Relaxed surfaces of Sr2RhCu (R3m)

Miller indices refer to the conventional cell with roughly a = 4.3 Å, c = 23.3 Å. A slab's termination, or an adsorbate's site, needn't be the most stable one. Unless it was free, the lattice is the bulk crystal's, which may come from another functional.

A (0001) slab (1 Cu, 1 Rh and 2 Sr atoms), relaxed in r2SCAN:
4
Lattice="4.2652 0 0 -2.1326 3.6938 0 0 0 19.3398" pbc="T T F"
Sr 0 0 7.753
Rh 2.133 1.231 9.669
Cu 0 2.463 9.67
Sr 0 0 11.586

A (0001) slab with CO added as an adsorbate (1 C, 3 Cu, 1 O, 3 Rh and 6 Sr atoms), relaxed in r2SCAN with the first 9 atoms held:
14
Lattice="0 7.3876 0 -6.3979 3.6938 0 0 0 19.3398" pbc="T T F"
Sr 0 0 6.503
Sr -2.133 3.694 6.503
Sr -4.265 7.388 6.503
Rh -2.133 1.231 8.419
Cu -4.265 2.463 8.42
Cu 0 2.463 8.42
Rh -4.265 4.925 8.419
Rh 0 4.925 8.419
Cu -2.133 6.156 8.42
C 0 5.013 10.325
Sr 0 0.235 10.414
Sr -2.301 3.572 10.423
Sr -4.097 7.266 10.423
O 0 4.128 11.236

A (0001) slab with CO added as an adsorbate (1 C, 3 Cu, 1 O, 3 Rh and 6 Sr atoms), relaxed in r2SCAN with the first 9 atoms held:
14
Lattice="0 7.3876 0 -6.3979 3.6938 0 0 0 19.3398" pbc="T T F"
Sr 0 0 6.503
Sr -2.133 3.694 6.503
Sr -4.265 7.388 6.503
Rh -2.133 1.231 8.419
Cu -4.265 2.463 8.42
Cu 0 2.463 8.42
Rh -4.265 4.925 8.419
Rh 0 4.925 8.419
Cu -2.133 6.156 8.42
Sr -2.091 3.718 10.401
Sr -4.291 7.397 10.408
Sr -0.005 7.36 10.408
C -0.123 4.854 11.666
O -5.497 9.139 11.984
